Relaxed structures: CdSe/Cd0.4375Mg0.5625Se on ZnTe(001)

Each layer is strained to the substrate's lattice, and an alloy is one quasirandom cell.

Bulk Cd0.4375Mg0.5625Se, strained in its (001) plane (7 Cd, 9 Mg and 16 Se atoms), relaxed in r2SCAN+rVV10:
32
Lattice="8.6083 0 0 0 8.6083 0 0 0 11.7827" pbc="T T T"
Mg 4.306 4.309 0.756
Cd 8.589 4.328 0.782
Mg 4.306 8.605 0.758
Cd 8.596 8.591 0.781
Se 2.204 4.352 2.224
Se 2.204 8.537 2.237
Se 6.396 0.019 2.27
Se 6.389 4.326 2.266
Cd 2.17 2.144 3.698
Mg 6.431 2.178 3.675
Mg 2.179 6.433 3.727
Mg 6.433 6.48 3.684
Se 8.549 2.191 5.137
Se 8.6 6.396 5.084
Se 4.364 2.156 5.202
Se 4.316 6.458 5.162
Mg 4.33 4.312 6.598
Mg 8.606 4.306 6.595
Mg 4.307 8.606 6.59
Cd 8.579 8.581 6.6
Se 2.196 0.001 8.04
Se 2.166 4.311 7.99
Se 6.464 4.354 8.045
Se 6.389 8.544 8.099
Cd 6.44 2.16 9.543
Cd 2.184 2.172 9.555
Cd 2.193 6.446 9.572
Mg 6.429 6.43 9.565
Se 8.563 6.458 10.993
Se 0.006 2.156 11.054
Se 4.311 2.156 11.138
Se 4.364 6.453 11.104

A superlattice of the two layers (34 Cd, 14 Mg and 48 Se atoms), relaxed in r2SCAN:
96
Lattice="8.6083 0 0 0 8.6083 0 0 0 36.1412" pbc="T T T"
Cd 4.309 4.315 0.778
Cd 8.603 4.316 0.753
Cd 4.308 8.597 0.777
Cd 8.603 8.598 0.757
Se 2.144 4.306 2.3
Se 6.464 4.31 2.316
Se 2.144 8.606 2.3
Se 6.463 8.599 2.316
Cd 2.148 2.152 3.843
Cd 6.459 2.151 3.848
Cd 2.149 6.456 3.849
Cd 6.46 6.455 3.864
Se 0.002 2.152 5.392
Se 4.302 2.151 5.385
Se 0.005 6.457 5.4
Se 4.3 6.457 5.393
Cd 0.001 0.002 6.939
Cd 4.303 0.002 6.935
Cd 0.001 4.302 6.938
Cd 4.303 4.302 6.934
Se 2.152 0.001 8.481
Se 6.456 0 8.479
Se 2.153 4.304 8.48
Se 6.455 4.304 8.478
Cd 2.15 2.153 10.022
Cd 6.458 2.153 10.022
Cd 2.15 6.456 10.023
Cd 6.458 6.456 10.022
Se 0 2.153 11.57
Se 4.304 2.153 11.56
Se 0 6.456 11.572
Se 4.304 6.456 11.563
Cd 0.001 0.001 13.115
Cd 4.302 0.002 13.101
Cd 0.001 4.303 13.117
Cd 4.303 4.303 13.103
Se 2.159 0.004 14.656
Se 6.448 0.005 14.65
Se 2.159 4.302 14.659
Se 6.448 4.299 14.654
Cd 2.176 2.152 16.208
Cd 6.432 2.151 16.204
Cd 2.18 6.458 16.197
Cd 6.427 6.458 16.186
Se 8.607 2.152 17.718
Se 8.601 6.459 17.695
Se 4.305 2.148 17.797
Se 4.31 6.461 17.784
Mg 4.312 4.308 19.194
Cd 8.594 4.313 19.243
Mg 4.312 8.604 19.21
Cd 8.597 8.602 19.247
Se 6.391 0.002 20.734
Se 6.382 4.307 20.718
Se 2.219 4.356 20.679
Se 2.215 8.553 20.697
Mg 6.436 2.162 22.135
Mg 6.431 6.455 22.142
Cd 2.18 2.156 22.167
Mg 2.176 6.446 22.168
Se 8.6 6.393 23.531
Se 8.548 2.204 23.597
Se 4.31 6.455 23.608
Se 4.376 2.156 23.67
Mg 4.318 8.595 25.039
Cd 8.581 8.584 25.047
Mg 4.326 4.321 25.053
Mg 8.593 4.318 25.058
Se 2.16 4.31 26.435
Se 2.204 0.001 26.483
Se 6.453 4.365 26.497
Se 6.39 8.547 26.548
Cd 2.183 2.171 28.006
Cd 6.429 2.165 27.995
Cd 2.19 6.445 28.017
Mg 6.429 6.44 28.009
Se 8.555 6.456 29.432
Se 8.607 2.157 29.499
Se 4.368 6.448 29.543
Se 4.307 2.16 29.599
Mg 4.315 4.32 30.992
Cd 8.584 4.33 31.013
Mg 4.317 8.593 30.976
Cd 8.589 8.588 31.005
Se 2.204 4.369 32.448
Se 2.209 8.538 32.44
Se 6.392 -0.001 32.502
Se 6.391 4.316 32.511
Cd 2.166 2.146 33.904
Mg 6.447 2.156 33.904
Mg 2.16 6.455 33.942
Mg 6.443 6.466 33.929
Se 8.604 6.461 35.322
Se 8.559 2.148 35.358
Se 4.36 2.152 35.392
Se 4.303 6.456 35.354
